Relaxed surfaces of BaAg9 (C2/m)

Miller indices refer to the conventional cell with roughly a = 13.3 Å, b = 4.6 Å, c = 15.4 Å, beta = 110.4°. A slab's termination, or an adsorbate's site, needn't be the most stable one. Unless it was free, the lattice is the bulk crystal's, which may come from another functional.

A (20-3) slab (54 Ag and 6 Ba atoms), relaxed in PBEsol with the first 23 atoms held:
60
Lattice="4.6284 0 0 -2.3142 20.0836 0 0 0 29.4756" pbc="T T F"
Ag 0 9.683 12.372
Ag 2.314 7.726 12.502
Ag 0 5.768 12.631
Ag 0 15.86 13.054
Ba 2.314 3.011 13.203
Ag 0 19.366 13.571
Ag 2.314 17.607 13.73
Ag 2.314 14.987 14.299
Ag 0 7.862 14.411
Ag 2.314 9.35 14.685
Ag 0 13.65 14.723
Ag 0 0 14.803
Ag 2.314 6.433 14.883
Ag 0 10.733 14.92
Ag 2.314 12.221 15.194
Ag 0 5.097 15.306
Ag 0 2.477 15.875
Ag 2.314 0.718 16.034
Ba 0 17.073 16.403
Ag 2.314 4.224 16.551
Ag 2.314 14.315 16.974
Ag 0 12.358 17.103
Ag 2.314 10.401 17.233
Ag 2.313 1.021 8.006
Ag 0 2.56 7.969
Ag 2.314 11.557 8.786
Ba 2.315 18.705 8.873
Ag 0 12.998 8.987
Ag 2.313 14.407 9.167
Ag 2.315 3.253 9.571
Ag 0 10.391 9.713
Ag 0 4.641 10.078
Ag -0.001 15.503 10.083
Ag 2.314 9.118 10.223
Ag 0 7.561 10.535
Ag 0 1.96 10.586
Ag 2.314 5.915 10.562
Ag 2.314 0.517 10.748
Ag -0.001 17.935 11.272
Ag 2.313 16.177 11.395
Ba 2.316 12.445 11.889
Ag 2.314 19.722 12.004
Ag 0 0.302 17.624
Ba -0.001 7.701 17.701
Ag 0.001 4.008 18.155
Ag 2.314 2.17 18.301
Ag -0.001 19.593 18.825
Ag 0 14.279 18.964
Ag 2.314 12.565 19.061
Ag 2.313 15.679 19.309
Ag 0 11.021 19.414
Ag 2.315 4.586 19.529
Ag 2.313 18.472 19.839
Ag 2.314 9.73 19.898
Ag -0.002 16.956 19.876
Ag 0 5.709 20.431
Ag 2.314 7.112 20.601
Ba -0.001 1.737 20.703
Ag 0.001 8.557 20.819
Ag 0.001 19.247 21.483

A (20-3) slab (54 Ag and 6 Ba atoms), relaxed in PBEsol with the first 20 atoms held:
60
Lattice="4.6284 0 0 -2.3142 20.0836 0 0 0 29.1821" pbc="T T F"
Ag 2.314 14.315 12.502
Ag 0 12.358 12.631
Ag 2.314 10.401 12.761
Ag 0 0.409 13.184
Ba 0 7.643 13.332
Ag 0 3.914 13.701
Ag 2.314 2.155 13.86
Ag 0 19.619 14.428
Ag 2.314 12.495 14.541
Ag 0 13.983 14.815
Ag 2.314 4.632 14.932
Ag 2.314 18.282 14.852
Ag 0 11.066 15.012
Ag 2.314 15.366 15.05
Ag 0 16.853 15.324
Ag 2.314 9.729 15.436
Ag 2.314 7.109 16.005
Ag 0 5.35 16.164
Ba 0 1.621 16.532
Ag 0 8.856 16.68
Ag 1.996 7.681 7.918
Ag -0.327 9.256 7.955
Ag -0.31 6.135 8.214
Ag 0.005 16.235 8.908
Ba 2.255 3.268 9.007
Ag 2.316 17.673 9.083
Ag -0.001 19.077 9.275
Ag 2.322 15.085 9.858
Ag 2.338 9.402 10.123
Ag -0.003 0.09 10.188
Ag 0.044 7.937 10.22
Ag 2.338 6.493 10.413
Ag 0.019 10.772 10.429
Ag 0.011 13.804 10.366
Ag 2.329 12.265 10.659
Ag 0.013 5.133 10.83
Ag -0.022 2.495 11.403
Ag 2.308 0.729 11.524
Ba 0.009 17.101 12.016
Ag 2.315 4.29 12.124
Ag 0.006 18.899 17.091
Ag 2.316 16.95 17.223
Ag 0.008 15.103 17.407
Ag 2.313 4.974 17.758
Ba 2.318 12.371 17.83
Ag 2.314 8.694 18.258
Ag -0.002 6.797 18.428
Ag -0.001 4.188 19.126
Ag 2.315 18.824 19.126
Ag 0 17.201 19.252
Ag 2.313 0.099 19.478
Ag 2.314 2.841 19.502
Ag 2.314 15.648 19.558
Ag 0.001 9.18 19.701
Ag -0.001 1.471 19.888
Ag 0 14.36 20.056
Ag 2.314 10.33 20.568
Ba 2.312 6.46 20.709
Ag 0 11.73 20.731
Ag 2.314 13.174 20.96

A (010) slab (90 Ag and 10 Ba atoms), relaxed in PBEsol with the first 20 atoms held:
100
Lattice="13.0589 0 0 5.3402 14.1543 0 0 0 25.0568" pbc="T T F"
Ag 0 0 12.528
Ag 7.907 0.368 12.528
Ag 10.546 0.985 12.528
Ag 2.301 1.736 12.528
Ag 9.088 3.235 12.528
Ba 5.521 3.257 12.528
Ag 1.909 4.477 12.528
Ag 10.497 5.606 12.528
Ag 7.757 5.819 12.528
Ag 13.038 6.673 12.528
Ag 2.67 7.077 12.528
Ag 5.361 7.481 12.528
Ag 10.642 8.335 12.528
Ag 7.902 8.549 12.528
Ag 16.49 9.677 12.528
Ag 9.311 10.919 12.528
Ba 12.878 10.897 12.528
Ag 16.098 12.418 12.528
Ag 7.853 13.17 12.528
Ag 10.492 13.786 12.528
Ag 7.753 0.625 7.85
Ag 9.023 3.241 7.825
Ag 7.76 5.84 7.842
Ag 10.639 8.314 7.842
Ag 9.376 10.913 7.825
Ag 10.646 13.529 7.85
Ag 0 0 7.852
Ag 1.786 4.5 7.86
Ag 12.995 6.656 7.857
Ag 5.404 7.498 7.857
Ag 16.613 9.655 7.86
Ag 2.109 1.81 7.958
Ag 16.29 12.344 7.958
Ag 10.441 0.882 8.063
Ag 7.958 13.272 8.063
Ba 5.499 3.336 8.157
Ag 2.67 7.077 8.169
Ba 12.9 10.819 8.157
Ag 10.464 5.6 8.326
Ag 7.935 8.554 8.326
Ba 12.097 3.16 10.067
Ba 6.302 10.994 10.067
Ag 6.529 0 10.202
Ag 1.352 0.378 10.226
Ag 4 0.956 10.161
Ag 8.771 1.772 10.216
Ag 2.601 3.268 10.198
Ag 8.423 4.481 10.18
Ag 14.248 5.793 10.207
Ag 6.507 6.672 10.182
Ag 11.892 7.482 10.182
Ag 4.151 8.361 10.207
Ag 9.976 9.673 10.18
Ag 15.798 10.886 10.198
Ag 9.628 12.383 10.216
Ag 14.399 13.198 10.161
Ag 17.047 13.776 10.226
Ag 3.982 5.614 10.431
Ag 9.2 7.077 10.38
Ag 14.417 8.54 10.431
Ag 3.982 5.614 14.626
Ag 14.417 8.54 14.626
Ag 9.2 7.077 14.677
Ag 1.352 0.378 14.831
Ag 8.771 1.772 14.841
Ag 14.248 5.793 14.85
Ag 4.151 8.361 14.85
Ag 9.628 12.383 14.841
Ag 17.047 13.776 14.831
Ag 6.529 0 14.855
Ag 4 0.956 14.896
Ag 2.601 3.268 14.858
Ag 8.423 4.481 14.877
Ag 6.507 6.672 14.874
Ag 11.892 7.482 14.874
Ag 9.976 9.673 14.877
Ag 15.798 10.886 14.858
Ag 14.399 13.198 14.896
Ba 12.097 3.16 14.99
Ba 6.302 10.994 14.99
Ag 10.464 5.6 16.731
Ag 7.935 8.554 16.731
Ba 5.499 3.336 16.9
Ag 2.67 7.077 16.888
Ba 12.9 10.819 16.9
Ag 10.441 0.882 16.994
Ag 7.958 13.272 16.994
Ag 2.109 1.81 17.099
Ag 16.29 12.344 17.099
Ag 0 0 17.205
Ag 7.753 0.625 17.207
Ag 9.023 3.241 17.232
Ag 1.786 4.5 17.197
Ag 7.76 5.84 17.215
Ag 12.995 6.656 17.2
Ag 5.404 7.498 17.2
Ag 10.639 8.314 17.215
Ag 16.613 9.655 17.197
Ag 9.376 10.913 17.232
Ag 10.646 13.529 17.207

A (201) slab (54 Ag and 6 Ba atoms), relaxed in PBEsol with the first 22 atoms held:
60
Lattice="4.6284 0 0 2.3142 18.4725 0 0 0 30.0862" pbc="T T F"
Ag 2.314 14.739 12.18
Ba 2.314 4.038 12.903
Ag 2.314 0.638 12.97
Ag 4.628 6.746 13.21
Ag 2.314 9.221 13.324
Ag 2.314 17.22 13.267
Ba 4.628 11.929 13.631
Ag 4.628 15.329 13.564
Ag 4.628 1.229 14.354
Ag 2.314 7.053 14.95
Ag 4.628 8.695 15.121
Ag 2.314 15.181 15.07
Ag 4.628 17.514 15.207
Ag 2.314 1.763 15.651
Ag 4.628 5.886 15.769
Ag 2.314 10.008 15.887
Ag 2.314 12.73 16.331
Ag 4.628 3.077 16.416
Ag 4.628 15.063 16.468
Ag 2.314 4.719 16.588
Ag 4.628 10.543 17.183
Ba 2.314 18.315 17.906
Ag 2.43 2.873 8.069
Ag 4.763 4.407 8.096
Ag 2.323 11.111 8.123
Ag 4.633 13.274 8.215
Ag 4.756 1.389 8.428
Ba 4.656 8.192 8.573
Ba 2.304 16.305 9.078
Ag 2.424 5.371 9.271
Ag 2.401 0.76 9.85
Ag 4.641 11.308 10.015
Ag 2.319 12.95 10.062
Ag 4.126 3.117 10.426
Ag 4.724 5.757 10.718
Ag 2.329 10.066 10.686
Ag 4.631 14.224 10.805
Ag 4.69 0.634 11.343
Ag 2.364 7.276 11.317
Ag 4.605 16.938 11.363
Ag 4.644 9.011 11.727
Ag 2.314 14.899 18.015
Ag 4.628 12.99 18.171
Ag 2.314 2.618 18.27
Ag 4.632 5.013 18.337
Ba 2.325 7.743 18.398
Ag 2.314 11.142 18.557
Ag 4.629 15.221 19.553
Ag 4.629 3.018 20.136
Ag 2.315 4.66 20.147
Ag 4.628 11.2 20.176
Ag 2.32 13.264 20.222
Ag 2.315 16.145 20.615
Ag 2.315 1.828 20.878
Ag 4.63 5.903 20.911
Ag 4.63 17.578 20.861
Ag 2.315 10.041 21.084
Ag 4.629 0.436 21.212
Ag 4.63 8.623 21.226
Ag 2.315 7.206 21.57

A (20-1) slab (72 Ag and 8 Ba atoms), relaxed in PBEsol with the first 26 atoms held:
80
Lattice="9.2568 0 0 2.3142 14.2041 0 0 0 28.813" pbc="T T F"
Ag 2.314 4.848 12.129
Ag 6.943 4.848 12.129
Ag 4.628 8.95 12.323
Ag 9.257 8.95 12.323
Ag 4.628 6.242 12.696
Ag 9.257 6.242 12.696
Ag 4.628 0.798 13.003
Ag 9.257 0.798 13.003
Ba 2.314 11.421 13.674
Ba 6.943 11.421 13.674
Ag 2.314 7.198 13.869
Ag 6.943 7.198 13.869
Ag 2.314 0.547 14.407
Ag 6.943 0.547 14.407
Ag 4.628 8.099 14.944
Ag 9.257 8.099 14.944
Ba 4.628 3.877 15.139
Ba 9.257 3.877 15.139
Ag 4.628 0.295 15.81
Ag 9.257 0.295 15.81
Ag 2.314 9.055 16.117
Ag 6.943 9.055 16.117
Ag 2.314 6.347 16.49
Ag 6.943 6.347 16.49
Ag 4.628 10.449 16.684
Ag 9.257 10.449 16.684
Ag 9.257 0.162 7.916
Ag 6.947 7.033 8.617
Ag 2.316 7.105 8.632
Ba 6.975 3.447 8.992
Ba 2.294 3.451 8.984
Ag 4.669 14.056 9.321
Ag 9.221 14.052 9.323
Ag 4.656 8.505 9.569
Ag 9.233 8.509 9.568
Ag 4.622 5.825 9.903
Ag 9.272 5.833 9.909
Ag 4.631 1.202 10.222
Ag 2.316 9.882 10.231
Ag 9.262 1.22 10.329
Ag 2.315 12.695 10.315
Ag 6.945 9.903 10.402
Ag 6.942 12.711 10.428
Ag 4.619 11.21 10.645
Ag 9.27 11.212 10.646
Ag 2.316 7.417 11.23
Ag 6.942 7.386 11.214
Ag 4.629 3.559 11.561
Ag 9.257 3.579 11.598
Ag 2.317 2.083 12.013
Ag 6.942 2.084 12.018
Ag 4.609 13.545 11.978
Ag 9.272 13.545 11.98
Ag 2.299 1.752 16.833
Ag 6.962 1.753 16.835
Ag 4.629 13.213 16.795
Ag 9.254 13.214 16.8
Ag 2.314 11.719 17.215
Ag 6.942 11.739 17.252
Ag 4.629 7.912 17.599
Ag 9.255 7.881 17.583
Ag 2.301 4.086 18.167
Ag 6.953 4.087 18.168
Ag 4.629 2.587 18.385
Ag 4.626 5.395 18.411
Ag 9.256 2.602 18.498
Ag 2.309 14.078 18.484
Ag 9.255 5.416 18.582
Ag 6.94 14.096 18.591
Ag 2.299 9.465 18.904
Ag 6.949 9.472 18.91
Ag 2.338 6.788 19.245
Ag 6.915 6.793 19.244
Ag 2.35 1.245 19.49
Ag 6.902 1.242 19.492
Ba 9.277 11.846 19.829
Ba 4.596 11.85 19.821
Ag 9.255 8.192 20.181
Ag 4.624 8.264 20.196
Ag 9.257 0.931 20.897

A (10-2) slab (54 Ag and 6 Ba atoms), relaxed in PBEsol with the first 24 atoms held:
60
Lattice="4.6284 0 0 0 25.1406 0 0 0 27.9078" pbc="T T F"
Ag 2.314 14.641 12.014
Ag 0 5.274 12.062
Ag 2.314 22.376 12.177
Ag 0 24.216 12.522
Ag 0 13.405 12.675
Ag 0 20.676 12.656
Ba 2.314 2.667 13.128
Ag 0 7.658 13.428
Ag 2.314 9.171 13.425
Ag 0 10.574 13.403
Ag 2.314 12.086 13.4
Ba 0 17.077 13.7
Ag 2.314 6.339 14.153
Ag 2.314 24.209 14.173
Ag 2.314 20.668 14.307
Ag 0 22.509 14.651
Ag 0 5.103 14.815
Ag 2.314 14.471 14.766
Ag 0 0 15.252
Ag 0 12.57 15.252
Ag 2.314 10.67 15.738
Ag 0 20.037 15.69
Ag 0 2.631 15.853
Ag 2.314 4.472 16.198
Ag 0 1.24 8.095
Ag 0 9.335 8.407
Ag 2.314 24.87 8.374
Ag 2.314 8.104 9.079
Ag 2.314 2.228 9.508
Ag 0 6.599 9.626
Ba 0 22.649 9.664
Ag 0 3.681 9.762
Ag 2.314 5.023 10.055
Ba 2.314 11.365 10.349
Ag 0 18.497 10.732
Ag 0 1.156 10.779
Ag 0 15.561 10.81
Ag 2.314 17.06 10.776
Ag 0 8.991 11.075
Ag 2.314 24.884 11.148
Ag 2.314 19.723 11.493
Ag 2.314 7.2 11.593
Ag 2.314 0.971 16.324
Ba 0 8.02 16.734
Ag 0 14.829 16.699
Ag 2.314 16.283 16.773
Ag 2.314 19.147 16.883
Ag 2.314 13.132 17.128
Ag 0 17.626 17.138
Ba 2.314 22.705 17.2
Ag 0 11.648 17.74
Ag 0 4.381 17.938
Ag 0 1.034 18.002
Ag 2.314 2.733 18.367
Ag 0 20.148 18.355
Ag 2.314 10.515 18.487
Ag 2.314 5.506 18.825
Ag 0 9.53 19.613
Ag 0 6.649 19.695
Ag 2.314 8.086 19.694
